Relaxed structures from a DFT study of P on Ga's site at the As core of the 90° Shockley partial in GaAs (F-43m)

They can include metastable forms and reference structures, such as a clean host or a free molecule. Learned potentials proposed many of the starting structures, and made any amorphous part.

The defect in the dipole's cell (As288Ga287P, charge -1, net moment 1 μB), relaxed in r2SCAN:
576
Lattice="19.6274 -19.6999 0.0151 21.968 19.6999 -0.0305 0 0 16.0337" pbc="T T T"
As 20.428 -16.822 0.011
Ga 22.719 -15.992 0.012
As 15.679 -13.531 0.011
As 22.625 -13.534 0.009
Ga 18.001 -12.709 0.013
As 10.981 -10.25 0.023
As 17.976 -10.248 0.01
As 24.885 -10.226 0.001
Ga 20.298 -9.43 0.008
As 20.339 -6.972 0.008
As 27.213 -6.974 0
Ga 29.515 -6.176 0.012
Ga 8.597 -6.115 0.019
Ga 15.708 -6.141 0.004
Ga 22.659 -6.144 0.005
As 8.502 -3.658 0.019
As 15.835 -3.686 0
As 22.793 -3.687 0.006
As 29.565 -3.716 0.015
Ga 3.808 -2.863 0.013
Ga 18.198 -2.874 0.009
Ga 25.121 -2.855 0
As 18.525 -0.43 0.011
As 25.428 -0.403 -0.004
Ga 1.101 0.418 0.021
Ga 20.845 0.418 0.009
Ga 27.773 0.467 0.016
As 35.437 2.825 -0.001
As 21.14 2.867 0.008
As 28.158 2.893 0.017
As 14.354 2.995 -0.007
Ga 16.639 3.739 0.005
Ga 23.473 3.705 0.018
Ga 37.747 3.708 -0.014
As 30.595 6.115 0.033
As 16.713 6.173 0.003
As 23.583 6.162 0.007
Ga 19.005 6.984 -0.002
Ga 25.912 6.981 0.017
Ga 32.936 6.959 0.002
As 19.027 9.431 -0.007
As 25.947 9.442 0.003
Ga 14.43 10.205 -0.015
Ga 21.322 10.264 -0.01
Ga 28.274 10.262 0.013
As 14.404 12.65 -0.009
As 21.281 12.72 -0.021
As 28.248 12.727 -0.006
Ga 23.583 13.548 -0.017
As 23.47 16.002 -0.028
Ga 31.862 -2.966 0.101
As 3.443 -0.412 0.079
Ga 7.905 0.4 0.06
Ga 30.573 3.631 0.094
Ga 13.877 0.614 0.276
As 32.444 -0.598 0.639
Ga 11.635 0.61 1.306
As 34.715 -0.617 1.73
Ga 12.181 -6.051 1.946
As 12.242 -3.57 1.855
As 10.963 2.933 1.896
Ga 8.702 7.017 1.945
As 16.974 -16.817 2.011
Ga 19.279 -15.985 2.017
As 19.169 -13.531 2.014
As 26.045 -13.501 1.99
Ga 14.469 -12.745 2.018
Ga 21.476 -12.711 2.012
As 14.47 -10.261 2.011
As 21.446 -10.255 2.01
As 28.306 -10.251 1.988
Ga 30.611 -9.492 1.995
Ga 9.818 -9.39 2.034
Ga 16.805 -9.433 2.017
Ga 23.748 -9.422 2.01
As 30.603 -7.064 2.003
As 16.849 -6.965 2.022
As 23.784 -6.971 2.01
As 9.831 -6.897 2.019
Ga 32.899 -6.317 2.044
Ga 19.189 -6.153 2.016
Ga 26.089 -6.151 2.007
As 5.022 -3.667 2.025
As 19.321 -3.694 2.023
As 26.195 -3.698 2.015
Ga 35.111 -3.034 1.964
Ga 21.663 -2.858 2.014
Ga 28.501 -2.887 2.04
Ga 14.687 -2.814 1.984
As 21.947 -0.408 2.022
As 28.791 -0.433 2.02
Ga 17.492 0.399 2.04
Ga 24.294 0.427 2.009
Ga 39.26 0.429 1.966
As 4.234 2.875 2
As 17.717 2.854 2.005
As 24.63 2.876 2.017
Ga 34.142 3.572 2.006
Ga 20.019 3.691 2.014
Ga 27.004 3.689 2.048
Ga 6.488 3.758 1.962
Ga 13.207 3.818 1.969
As 20.13 6.147 2.002
As 34.101 6.075 1.996
As 13.268 6.237 1.997
As 27.081 6.156 2.025
Ga 15.572 6.984 1.997
Ga 22.438 6.985 2.01
As 15.578 9.423 1.994
As 22.475 9.444 1.997
As 29.463 9.434 2.019
Ga 17.868 10.24 1.989
Ga 24.788 10.276 2.004
As 17.828 12.688 1.976
As 24.761 12.736 1.991
Ga 20.112 13.527 1.978
Ga 27.08 13.571 2
As 19.986 15.979 1.955
Ga 22.269 16.819 1.967
As 21.949 19.276 1.982
As 32.875 -3.9 2.102
Ga 7.343 -2.79 2.064
As 15.201 -0.404 2.064
Ga 4.643 0.426 2.067
As 31.706 2.784 2.127
Ga 29.435 6.945 2.052
As 7.027 -0.336 2.204
Ga 31.094 0.393 2.4
As 11.745 -0.363 3.634
Ga 11.19 -2.752 3.914
As 38.071 -0.431 3.912
Ga 35.68 0.403 3.879
Ga 9.853 3.803 3.925
As 9.844 6.235 3.94
As 20.434 -16.822 4.019
Ga 22.727 -15.992 4.022
As 15.672 -13.548 4.017
As 22.619 -13.54 4.016
Ga 17.995 -12.721 4.017
Ga 24.91 -12.713 4.009
As 10.983 -10.267 4.03
As 17.974 -10.261 4.016
As 24.872 -10.266 4.01
Ga 27.166 -9.46 3.999
Ga 13.305 -9.391 4.008
Ga 20.294 -9.439 4.014
As 20.338 -6.982 4.015
As 27.17 -7.026 4.01
As 13.327 -6.901 3.986
Ga 29.47 -6.275 4.009
Ga 15.686 -6.113 4.025
Ga 22.653 -6.147 4.014
Ga 8.674 -6.001 4.029
As 29.499 -3.861 4.026
As 36.231 -3.772 3.997
As 22.781 -3.694 4.018
As 15.785 -3.648 4.035
As 8.698 -3.493 4.032
Ga 3.777 -2.875 4.013
Ga 18.172 -2.857 4.027
Ga 25.098 -2.859 4.026
As 3.436 -0.42 4.017
As 25.377 -0.413 4.021
Ga 1.117 0.422 3.995
Ga 14.043 0.39 4.049
Ga 20.845 0.415 4.049
As 35.4 2.848 3.998
As 14.279 2.864 3.955
As 21.15 2.867 4.017
As 7.569 3.001 3.99
Ga 16.578 3.669 3.996
Ga 23.484 3.702 4.021
Ga 37.738 3.691 3.98
As 16.684 6.122 3.991
As 23.594 6.166 4.012
Ga 32.936 6.935 4.014
Ga 12.134 7.019 3.998
Ga 18.981 6.955 4
Ga 25.923 6.999 4.022
As 12.128 9.446 3.998
As 19.013 9.408 3.987
As 25.967 9.467 4.008
Ga 14.439 10.192 4.009
Ga 21.309 10.25 3.996
Ga 28.302 10.301 4.015
As 14.421 12.621 4.024
As 21.272 12.707 3.981
As 28.307 12.787 4
Ga 16.686 13.48 3.988
Ga 23.571 13.536 3.988
As 23.446 15.99 3.975
Ga 18.843 16.818 3.96
Ga 31.754 -3.033 4.13
As 18.503 -0.413 4.089
Ga 27.716 0.37 4.062
As 28.146 2.824 4.061
Ga 30.563 3.589 4.145
As 30.596 6.085 4.078
Ga 8.065 0.611 4.29
As 31.329 -0.675 4.584
Ga 10.302 0.598 5.329
As 34.816 -0.49 5.95
Ga 39.239 0.415 5.931
As 10.934 2.921 5.905
As 16.95 -16.828 6.018
Ga 19.263 -15.998 6.021
As 19.159 -13.541 6.024
As 26.043 -13.5 6.026
Ga 14.498 -12.714 6.023
Ga 21.468 -12.72 6.022
As 21.437 -10.264 6.021
As 28.311 -10.256 5.999
As 14.484 -10.243 6.009
Ga 30.611 -9.476 6.019
Ga 9.817 -9.397 6.033
Ga 16.816 -9.429 6.019
Ga 23.739 -9.432 6.012
As 16.86 -6.969 6.014
As 23.771 -6.982 6.02
As 30.606 -7.048 6.022
As 9.828 -6.904 6.03
Ga 32.904 -6.292 6.043
Ga 19.196 -6.155 6.02
Ga 26.075 -6.171 6.017
Ga 12.176 -6.056 6.009
As 4.995 -3.697 6.01
As 19.33 -3.701 6.02
As 26.173 -3.729 6.034
As 12.228 -3.568 6.006
Ga 35.084 -2.952 5.995
Ga 21.671 -2.865 6.028
Ga 28.46 -2.9 6.005
Ga 7.302 -2.81 6.013
As 28.928 -0.52 5.968
As 21.974 -0.418 6.034
Ga 24.296 0.428 6.03
As 4.23 2.879 6.014
As 17.689 2.856 6.011
As 24.619 2.879 6.03
Ga 13.226 3.707 5.969
Ga 20.007 3.682 6.012
Ga 26.982 3.698 6.038
Ga 34.207 3.658 6.048
Ga 6.494 3.759 6.02
As 20.12 6.143 6.007
As 34.146 6.131 6.017
As 13.254 6.156 5.984
As 27.073 6.163 6.029
Ga 15.56 6.928 5.995
Ga 8.707 7.006 5.962
Ga 22.431 6.977 6.01
As 15.59 9.362 5.989
As 22.467 9.436 6.001
As 29.458 9.442 6.026
Ga 17.874 10.21 5.992
Ga 24.781 10.264 6.007
As 17.848 12.656 5.975
As 24.748 12.722 5.994
Ga 20.121 13.527 5.982
Ga 27.065 13.549 5.995
As 20.003 15.984 5.97
Ga 22.283 16.827 5.981
As 21.968 19.287 5.967
As 32.874 -3.866 6.12
Ga 14.641 -2.786 6.06
As 6.744 -0.401 6.094
Ga 4.465 0.415 6.055
Ga 17.305 0.412 6.08
Ga 29.423 6.959 6.058
As 14.915 -0.336 6.201
As 31.889 2.772 6.16
Ga 32.549 0.369 6.397
As 10.193 -0.389 7.637
Ga 10.813 -2.777 7.913
Ga 27.774 0.4 7.947
Ga 35.932 0.367 7.915
Ga 9.867 3.768 7.926
As 20.428 -16.824 8.027
Ga 22.718 -15.994 8.027
As 15.675 -13.539 8.03
As 22.623 -13.536 8.025
Ga 17.997 -12.713 8.031
Ga 24.905 -12.674 8.017
As 10.978 -10.261 8.04
As 17.972 -10.252 8.028
As 24.882 -10.231 8.017
Ga 13.311 -9.422 8.017
Ga 20.294 -9.433 8.027
Ga 27.185 -9.43 8.002
As 20.334 -6.976 8.03
As 27.211 -6.984 8.016
As 13.355 -6.948 7.992
Ga 29.514 -6.192 8.023
Ga 8.595 -6.116 8.033
Ga 15.705 -6.144 8.02
Ga 22.653 -6.147 8.028
As 36.238 -3.816 7.974
As 8.5 -3.659 8.033
As 15.832 -3.688 8.016
As 22.787 -3.693 8.042
As 29.574 -3.743 8.027
Ga 3.808 -2.863 8.027
Ga 18.193 -2.874 8.024
Ga 25.113 -2.855 8.041
As 18.518 -0.429 8.022
As 25.404 -0.411 8.027
As 38.232 -0.445 7.978
Ga 1.103 0.417 8.038
Ga 20.836 0.419 8.013
As 28.15 2.845 8.031
As 35.434 2.807 8.033
As 7.623 2.879 8
As 21.135 2.868 8.021
As 14.353 2.994 8.007
Ga 16.638 3.737 8.016
Ga 23.469 3.705 8.026
Ga 37.742 3.701 8.009
As 9.836 6.202 7.96
As 16.711 6.171 8.011
As 23.579 6.163 8.02
Ga 32.927 6.943 8.02
Ga 12.135 6.972 7.986
Ga 19.003 6.983 8.011
Ga 25.909 6.981 8.03
As 12.134 9.401 7.99
As 19.025 9.43 8.005
As 25.944 9.443 8.017
Ga 14.45 10.136 7.991
Ga 21.32 10.263 8.004
Ga 28.273 10.261 8.027
As 14.451 12.556 7.978
As 21.282 12.718 7.992
As 28.246 12.726 8.008
Ga 16.707 13.445 7.976
Ga 23.582 13.547 7.999
As 23.472 16.002 7.987
Ga 18.853 16.792 7.984
As 3.445 -0.413 8.095
Ga 7.903 0.397 8.075
Ga 30.566 3.566 8.121
As 30.596 6.072 8.055
Ga 31.888 -3.046 8.209
Ga 13.877 0.612 8.29
As 32.382 -0.652 8.747
Ga 11.635 0.606 9.322
As 34.686 -0.658 9.761
As 12.239 -3.57 9.87
As 10.963 2.928 9.913
As 16.982 -16.818 10.029
Ga 19.284 -15.983 10.033
As 19.173 -13.53 10.031
As 26.041 -13.506 10.006
Ga 14.465 -12.75 10.035
Ga 21.479 -12.709 10.029
As 14.466 -10.266 10.028
As 21.45 -10.254 10.028
As 28.301 -10.264 10.001
Ga 30.609 -9.531 10.01
Ga 9.815 -9.39 10.046
Ga 16.802 -9.436 10.034
Ga 23.753 -9.42 10.027
As 30.615 -7.108 9.999
As 16.843 -6.968 10.04
As 23.792 -6.969 10.03
As 9.828 -6.897 10.033
Ga 32.942 -6.49 10.02
Ga 19.181 -6.155 10.034
Ga 26.099 -6.152 10.021
Ga 12.179 -6.052 9.961
As 5.023 -3.667 10.04
As 19.307 -3.696 10.043
Ga 35.104 -3.077 9.992
Ga 21.645 -2.859 10.033
Ga 28.543 -2.873 10.035
Ga 14.684 -2.814 9.999
As 21.91 -0.408 10.036
As 28.746 -0.429 10.024
Ga 24.244 0.435 10.004
Ga 39.28 0.429 9.992
As 4.233 2.873 10.017
As 17.712 2.858 10.022
As 24.618 2.878 10.03
Ga 34.133 3.561 10.033
Ga 20.015 3.692 10.028
Ga 26.996 3.684 10.043
Ga 6.487 3.754 9.978
Ga 13.207 3.812 9.986
As 20.127 6.148 10.018
As 34.095 6.067 10.015
As 13.268 6.23 10.013
As 27.077 6.153 10.034
Ga 8.698 7.006 9.962
Ga 15.578 6.961 10.018
Ga 22.435 6.985 10.024
As 15.59 9.392 10.016
As 22.472 9.444 10.013
As 29.462 9.43 10.03
Ga 17.875 10.226 10.011
Ga 24.786 10.275 10.019
As 17.841 12.674 10
As 24.76 12.736 10.007
Ga 20.122 13.519 9.999
Ga 27.079 13.571 10.015
As 20.012 15.971 9.985
Ga 22.288 16.818 9.991
As 21.964 19.275 10.006
As 32.916 -4.104 10.144
As 26.231 -3.701 10.052
Ga 7.344 -2.791 10.08
As 15.2 -0.404 10.08
Ga 4.645 0.425 10.083
Ga 17.49 0.402 10.055
Ga 29.433 6.939 10.057
As 7.028 -0.337 10.221
As 31.703 2.723 10.174
Ga 31.019 0.331 10.578
As 11.747 -0.363 11.652
Ga 11.19 -2.752 11.932
As 38.075 -0.431 11.927
Ga 35.683 0.402 11.87
Ga 9.853 3.799 11.942
As 20.442 -16.817 12.036
Ga 22.734 -15.984 12.039
As 15.676 -13.544 12.033
As 22.628 -13.53 12.033
Ga 17.999 -12.718 12.033
Ga 24.921 -12.699 12.025
As 10.981 -10.26 12.044
As 17.976 -10.258 12.032
As 24.893 -10.245 12.026
Ga 13.304 -9.388 12.024
Ga 20.297 -9.438 12.03
Ga 27.194 -9.432 12.012
As 20.339 -6.981 12.031
As 27.226 -6.98 12.019
As 13.325 -6.899 12.002
Ga 29.556 -6.261 12.01
Ga 15.683 -6.112 12.041
Ga 22.653 -6.147 12.028
Ga 8.674 -6 12.044
As 29.676 -3.794 12.033
As 36.25 -3.781 12.013
As 22.775 -3.694 12.031
As 8.698 -3.492 12.048
Ga 3.785 -2.876 12.034
Ga 18.161 -2.855 12.045
Ga 25.09 -2.861 12.03
P 31.877 -2.939 12.024
As 3.444 -0.42 12.037
As 25.304 -0.408 12.02
Ga 1.13 0.427 12.014
Ga 27.601 0.419 11.993
As 14.28 2.863 11.975
As 21.144 2.87 12.034
As 35.413 2.851 12.01
As 7.568 2.999 12.008
Ga 16.578 3.668 12.021
Ga 23.477 3.708 12.033
Ga 37.748 3.696 11.994
As 16.684 6.121 12.023
As 9.843 6.23 11.958
As 23.591 6.17 12.027
Ga 32.935 6.945 12.026
Ga 12.136 7.006 12.017
Ga 18.982 6.951 12.022
Ga 25.921 6.999 12.032
As 12.132 9.432 12.017
As 19.015 9.404 12.012
As 25.967 9.467 12.022
Ga 14.454 10.147 12.037
Ga 21.311 10.246 12.017
Ga 28.301 10.303 12.026
As 14.448 12.567 12.041
As 21.276 12.702 12.005
As 28.306 12.788 12.014
Ga 16.699 13.468 12.009
Ga 23.575 13.534 12.009
As 23.457 15.988 11.999
Ga 18.858 16.82 11.976
As 15.777 -3.646 12.052
As 18.494 -0.411 12.109
Ga 14.045 0.39 12.068
Ga 20.832 0.421 12.07
As 28.135 2.844 12.068
As 30.592 6.099 12.089
Ga 30.567 3.609 12.152
Ga 8.065 0.609 12.308
As 30.969 -0.705 12.952
Ga 10.303 0.598 13.347
As 34.747 -0.461 13.913
Ga 39.246 0.421 13.941
As 10.935 2.921 13.924
As 16.958 -16.823 14.032
Ga 19.27 -15.993 14.038
As 19.164 -13.537 14.04
As 26.044 -13.498 14.043
Ga 14.51 -12.697 14.037
Ga 21.473 -12.716 14.038
As 21.443 -10.259 14.036
As 28.311 -10.253 14.017
As 14.489 -10.23 14.025
Ga 30.612 -9.489 14.035
Ga 9.817 -9.392 14.048
Ga 16.821 -9.421 14.034
Ga 23.746 -9.428 14.027
As 30.603 -7.056 14.047
As 16.862 -6.963 14.03
As 23.782 -6.978 14.03
As 9.828 -6.9 14.046
Ga 32.892 -6.314 14.013
Ga 19.197 -6.152 14.034
Ga 26.09 -6.175 14.024
Ga 12.176 -6.053 14.027
As 32.826 -3.854 14
As 4.999 -3.698 14.031
As 19.326 -3.699 14.033
As 26.197 -3.732 14.017
As 12.227 -3.567 14.025
Ga 21.664 -2.862 14.038
Ga 28.489 -2.898 14.021
Ga 35.062 -2.916 13.959
Ga 7.305 -2.81 14.032
As 28.721 -0.469 13.959
As 4.231 2.881 14.032
As 17.691 2.855 14.035
As 24.613 2.888 14.046
Ga 13.227 3.707 13.989
Ga 20.008 3.682 14.034
Ga 26.972 3.708 14.048
Ga 6.495 3.761 14.037
As 20.122 6.142 14.029
As 13.255 6.156 14.007
As 27.071 6.17 14.043
As 34.157 6.162 14.027
Ga 15.559 6.934 14.029
Ga 8.707 7.007 13.978
Ga 22.434 6.976 14.03
As 15.587 9.371 14.039
As 22.47 9.435 14.022
As 29.456 9.454 14.039
Ga 17.875 10.21 14.015
Ga 24.784 10.262 14.025
As 17.846 12.656 14.003
As 24.751 12.72 14.014
Ga 20.121 13.527 14.004
Ga 27.068 13.548 14.013
As 20.007 15.985 13.987
Ga 22.287 16.83 13.999
As 21.973 19.289 13.981
Ga 14.639 -2.785 14.079
As 6.747 -0.4 14.114
As 21.966 -0.414 14.054
Ga 4.468 0.417 14.074
Ga 17.306 0.412 14.104
Ga 24.282 0.442 14.053
Ga 34.232 3.7 14.052
Ga 29.418 6.976 14.066
As 14.915 -0.335 14.222
As 31.906 2.856 14.17
Ga 32.5 0.463 14.417
As 10.194 -0.389 15.656
Ga 10.814 -2.776 15.932
Ga 35.91 0.383 15.881
Ga 9.869 3.774 15.943
Ga 24.907 -12.671 16.035
Ga 13.316 -9.415 16.034
Ga 27.189 -9.423 16.023
As 13.358 -6.942 16.01
As 36.198 -3.793 15.96
As 38.213 -0.434 15.972
As 7.625 2.882 16.017
As 9.839 6.21 15.977
Ga 12.137 6.983 16.006
As 12.132 9.416 16.014
Ga 16.688 13.466 15.988
Ga 18.827 16.802 15.977
